Relaxed surfaces of CeNiZn (P-62m)

Miller indices refer to the conventional cell with roughly a = 7.0 Å, c = 3.8 Å. A slab's termination, or an adsorbate's site, needn't be the most stable one. Unless it was free, the lattice is the bulk crystal's, which may come from another functional.

A (11-21) slab (12 Ce, 12 Ni and 12 Zn atoms, net moment 1 μB), relaxed in r2SCAN with the first 18 atoms held:
36
Lattice="7.9717 0 0 -1.2318 7.876 0 0 0 24.7047" pbc="T T F"
Ni 5.822 0.593 10.371
Ni -0.314 5.844 10.371
Ce 6.235 3.395 10.583
Ce 2.391 6.685 10.583
Zn 3.467 1.886 10.971
Zn 1.328 3.717 10.971
Ce 0.555 0.648 11.237
Ni 3.672 4.291 11.662
Zn 5.303 6.197 11.752
Ni 2.754 0.113 12.952
Ni -0.314 2.738 12.952
Ce 5.458 0.954 13.165
Ce 0.099 5.54 13.165
Zn 5.303 4.032 13.552
Zn 3.164 5.862 13.552
Ce 2.391 2.793 13.818
Ni 5.508 6.437 14.243
Zn 0.399 0.466 14.334
Ce 4.24 1.355 7.94
Ce 0.683 4.399 7.94
Ni 5.852 3.578 8.16
Ni 2.631 6.334 8.16
Zn 7.431 1.566 8.43
Zn 0.399 7.584 8.43
Ce 5.426 6.34 8.699
Ni 1.76 2.056 9.157
Zn 3.464 4.048 9.154
Ni 4.576 2.291 15.527
Ni 1.557 4.875 15.527
Ce 7.255 3.066 15.874
Ce 1.908 7.642 15.874
Zn 6.301 0.137 16.119
Zn -0.838 6.246 16.119
Ce 4.205 4.914 16.36
Ni 0.692 0.809 16.646
Zn 2.243 2.622 16.782

A (11-21) slab (24 Ce, 24 Ni and 24 Zn atoms, net moment 16.6 μB), relaxed in r2SCAN with the first 30 atoms held:
72
Lattice="7.9717 0 0 2.4636 15.752 0 0 0 25.9953" pbc="T T F"
Ni 0.918 2.032 11.662
Ni 7.054 7.283 11.662
Ni 2.15 9.908 11.662
Ni 8.286 15.159 11.662
Ce 3.622 1.191 11.874
Ce 7.467 4.481 11.874
Ce 4.854 9.067 11.874
Ce 8.699 12.357 11.874
Zn 2.56 4.159 12.262
Zn 4.699 5.99 12.262
Zn 3.792 12.035 12.262
Zn 5.931 13.866 12.262
Ce 1.786 7.228 12.528
Ce 3.018 15.104 12.528
Zn 6.535 1.679 13.043
Ni 4.904 3.585 12.952
Zn 7.767 9.555 13.043
Ni 6.136 11.461 12.952
Ni 0.918 5.138 14.243
Ni 3.986 7.763 14.243
Ni 2.15 13.014 14.243
Ni 5.218 15.639 14.243
Ce 1.331 2.336 14.455
Ce 6.69 6.922 14.455
Ce 2.563 10.212 14.455
Ce 7.922 14.798 14.455
Zn 4.396 2.014 14.843
Zn 6.535 3.844 14.843
Zn 5.628 9.89 14.843
Zn 7.767 11.72 14.843
Zn 3.741 14.303 8.033
Ni 7.639 0.399 8.239
Ce 6.776 14.461 9.118
Ce 1.829 3.443 9.155
Ce 5.447 6.54 9.214
Ce 3.141 11.353 9.183
Ni 7.037 4.338 9.445
Ni 3.916 1.613 9.451
Ni 5.084 9.413 9.457
Ni 8.281 12.123 9.473
Zn 1.653 0.427 9.69
Zn 8.652 6.305 9.719
Zn 2.847 8.173 9.727
Zn 9.781 14.198 9.693
Ce 6.665 1.554 10.011
Ce 7.871 9.404 9.983
Zn 4.657 3.854 10.447
Ni 4.231 13.701 10.394
Ni 2.969 5.841 10.459
Zn 5.921 11.73 10.45
Ce 3.626 5.093 15.084
Ce 4.835 12.954 15.08
Ni 6.707 1.474 15.518
Ni 7.96 9.339 15.511
Zn 2.87 15.277 15.491
Zn 1.652 7.394 15.602
Ni 2.662 2.854 16.718
Ni 6.073 5.682 16.758
Ni 3.949 10.8 16.832
Ni 6.986 13.468 16.794
Ce 8.553 4.75 17.082
Ce 4.396 8.077 17.074
Ce 3.117 0.215 17.156
Ce 9.672 12.757 17.166
Zn 7.533 7.748 17.296
Zn 1.638 9.592 17.29
Zn 0.334 1.62 17.402
Zn 8.74 15.718 17.419
Ce 5.311 3.121 17.666
Ce 6.645 10.844 17.66
Ni 3.098 14.908 17.825
Zn 4.663 13.112 18.04

A (20-21) slab (30 Ce, 30 Ni and 30 Zn atoms, net moment 14.1 μB), relaxed in r2SCAN with the first 28 atoms held:
90
Lattice="10.3662 0 0 -4.7184 13.1676 0 0 0 27.4524" pbc="T T F"
Ni 1.877 4.387 11.747
Ce -0.909 4.941 11.742
Ni -0.483 10.971 11.747
Ce -3.268 11.524 11.742
Zn 6.511 4.06 12.539
Zn 4.152 10.644 12.539
Ni 1.877 0.672 13.33
Ce 3.677 2.869 13.336
Ni -0.483 7.256 13.33
Ce 1.318 9.453 13.336
Zn 6.511 1.47 13.643
Zn 4.152 8.054 13.643
Ce 9.457 0.285 13.726
Ni 8.472 3.036 13.726
Ce 7.098 6.869 13.726
Ni 6.112 9.619 13.726
Zn 0.614 3.071 13.81
Zn -1.745 9.655 13.81
Ni 4.7 5.399 14.122
Ce 1.915 5.952 14.117
Ni 2.341 11.983 14.122
Ce -0.444 12.536 14.117
Zn -1.031 5.072 14.913
Zn -3.39 11.656 14.913
Ni 4.7 1.684 15.705
Ce 6.501 3.881 15.71
Ni 2.341 8.268 15.705
Ce 4.141 10.465 15.71
Zn -1.507 8.575 8.03
Ce 8.494 1.058 8.606
Ce 5.97 7.569 8.647
Ce 1.376 4.812 8.79
Ce -0.931 11.558 8.777
Ni 4.1 5.479 8.96
Zn -1.539 6.041 8.959
Ni 1.842 12.148 8.984
Zn -3.858 12.575 8.992
Zn 5.195 1.113 9.216
Ni 0.315 7.603 9.188
Zn 2.784 7.622 9.193
Ni 2.613 1.028 9.266
Ni -3.289 9.964 9.346
Ce 4.243 10.556 9.348
Ce 6.567 3.984 9.361
Ni -1.134 3.53 9.528
Zn 1.284 9.728 10.017
Zn 3.655 3.119 10.058
Ce 0.854 1.883 10.949
Ni 4.667 12.865 10.907
Ni 7.006 6.266 10.956
Ce -1.512 8.502 10.99
Zn 3.683 0.401 11.339
Zn 1.31 6.984 11.324
Ni 5.56 2.105 11.416
Zn 8.136 2.077 11.445
Ce 4.269 5.875 11.39
Ni 3.214 8.69 11.365
Zn 5.773 8.675 11.443
Ce 1.929 12.452 11.394
Zn 9.344 2.515 16.009
Zn 6.97 9.096 16.013
Ce 1.902 1.307 16.063
Zn 3.487 4.038 16.132
Ni 0.955 4.182 16.061
Ce -0.459 7.892 16.057
Zn 1.119 10.634 16.113
Ni -1.432 10.732 16.057
Ce 7.065 0.404 16.508
Ni 7.54 6.466 16.514
Ce 4.712 7.011 16.453
Ni 5.169 13.043 16.537
Zn 1.788 6.192 17.434
Zn -0.616 12.744 17.394
Ni 7.558 2.931 17.921
Ce -1.014 4.97 18.085
Ni 5.153 9.268 18.104
Ce -3.42 11.537 18.101
Zn -0.458 10.249 18.242
Ni 1.55 11.837 18.178
Zn 1.889 3.577 18.259
Ni 3.841 5.118 18.272
Ni 2.165 1.099 18.481
Zn 6.277 5.116 18.491
Ni -0.103 7.711 18.485
Zn 3.93 11.662 18.456
Ce 4.776 2.313 18.662
Ce 2.34 9.019 18.681
Ce 9.699 1.485 18.841
Ce -2.847 8.137 18.818
Zn 4.646 7.036 19.408

A (11-20) slab (9 Ce, 9 Ni and 9 Zn atoms, net moment 2.9 μB), relaxed in r2SCAN with the first 9 atoms held:
27
Lattice="3.8258 0 0 0 12.1135 0 0 0 25.0118" pbc="T T F"
Zn 1.913 6.057 11.287
Ce 0 3.527 11.452
Ce 0 8.587 11.452
Ce 0 0 12.337
Ni 1.913 2.019 12.912
Ni 0 6.057 12.912
Ni 1.913 10.095 12.912
Zn 1.913 4.649 13.725
Zn 1.913 7.464 13.725
Ce 0 2.464 7.961
Ce 0 9.65 7.961
Zn 1.913 0 8.073
Ce 0 6.057 8.88
Ni 1.913 3.999 9.412
Ni 1.913 8.114 9.412
Ni 0 0 9.599
Zn 1.913 1.479 10.278
Zn 1.913 10.635 10.278
Zn 1.913 0 14.664
Ce 0 2.558 14.937
Ce 0 9.556 14.937
Ce 0 6.057 15.961
Ni 1.913 3.764 16.227
Ni 1.913 8.35 16.227
Ni 0 0 16.257
Zn 1.913 1.355 17.112
Zn 1.913 10.759 17.112

A (10-11) slab (12 Ce, 12 Ni and 12 Zn atoms, net moment 7.7 μB), relaxed in r2SCAN with the first 14 atoms held:
36
Lattice="6.9937 0 0 3.4969 7.1638 0 0 0 28.252" pbc="T T F"
Zn 7.806 1.875 11.776
Ni 3.497 1.358 12.103
Ce 2.921 4.086 12.642
Ni 6.994 4.086 12.642
Ni 3.497 6.815 13.181
Zn 7.806 6.298 13.507
Ce 5.533 1.947 13.993
Zn 5.368 5.108 14.259
Ce 2.036 1.105 14.525
Zn 7.806 3.918 15.011
Ni 3.497 3.401 15.337
Ni 6.994 6.129 15.876
Ce 9.915 6.129 15.876
Ni 6.994 1.694 16.415
Zn 5.36 0.718 7.986
Ce 5.843 4.237 8.086
Zn 4.336 6.939 8.681
Ni 6.964 6.468 9.004
Ce 2.816 2.162 9.285
Ni 6.912 1.97 9.387
Ni 3.575 4.769 9.945
Zn 7.844 4.283 10.283
Ce 8.97 7.057 10.801
Zn 5.331 3.073 10.975
Ce 5.52 6.209 11.33
Zn 4.324 1.157 16.697
Ce 5.49 3.965 17.189
Zn 5.322 7.122 17.517
Ce 1.982 3.09 17.85
Zn 7.831 5.882 18.233
Ni 3.591 5.459 18.606
Ni 3.54 1.067 18.998
Ce 6.252 0.862 19.204
Ni 6.746 3.867 19.382
Zn 4.309 3.244 19.862
Ce 5.727 6.067 20.372

A (21-31) slab (18 Ce, 18 Ni and 18 Zn atoms, net moment 8.7 μB), relaxed in r2SCAN with the first 20 atoms held:
54
Lattice="7.9717 0 0 0.6042 10.3486 0 0 0 26.72" pbc="T T F"
Ce 7.294 9.436 11.072
Ce 6.235 4.306 11.719
Zn 1.328 4.715 12.014
Ni 5.822 1.54 12.212
Zn 5.303 7.311 12.152
Zn 3.467 2.942 12.47
Ni 3.672 5.443 12.539
Ni 1.522 9.346 12.867
Ce 4.227 10.214 12.863
Ce 0.555 1.809 13.037
Ce 8.071 7.028 13.683
Zn 3.164 7.436 13.978
Zn 7.139 10.033 14.116
Ni 7.658 4.261 14.176
Zn 5.303 5.664 14.435
Ni 5.508 8.164 14.504
Ni 2.754 1.719 14.831
Ce 5.458 2.587 14.827
Ce 2.391 4.531 15.001
Ce 1.935 9.749 15.648
Ce 2.903 9.179 7.691
Zn 6.262 9.484 8.176
Zn 1.362 1.653 8.455
Zn 8.332 7.72 8.637
Ni 2.605 6.55 8.684
Ce 0.661 4.653 8.842
Ni 8.455 10.136 8.842
Ce 5.366 6.699 9.137
Ni 5.828 3.967 9.334
Ce 4.315 1.655 9.582
Zn 7.351 1.97 10.018
Ni 4.518 9.196 10.068
Zn 3.438 4.59 10.183
Zn 1.667 0.168 10.566
Ni 1.754 2.709 10.636
Ni 7.6 6.55 10.877
Ce 2.377 7.52 10.972
Zn 0.414 2.397 15.967
Zn 4.951 10.176 15.96
Ni 1.517 7.023 16.183
Ni 6.681 0.539 16.438
Zn 7.139 8.391 16.402
Ni 4.539 4.397 16.781
Ce 7.235 5.295 16.916
Ce 4.221 7.228 17.005
Ce 3.103 2.142 17.73
Zn 6.279 2.496 17.898
Zn 2.231 5.127 17.945
Ni 3.201 9.79 17.947
Ni 0.657 3.327 18.15
Zn 0.312 0.825 18.3
Ni 6.483 7.465 18.652
Ce 1.107 8.053 18.842
Ce 5.882 9.93 18.949
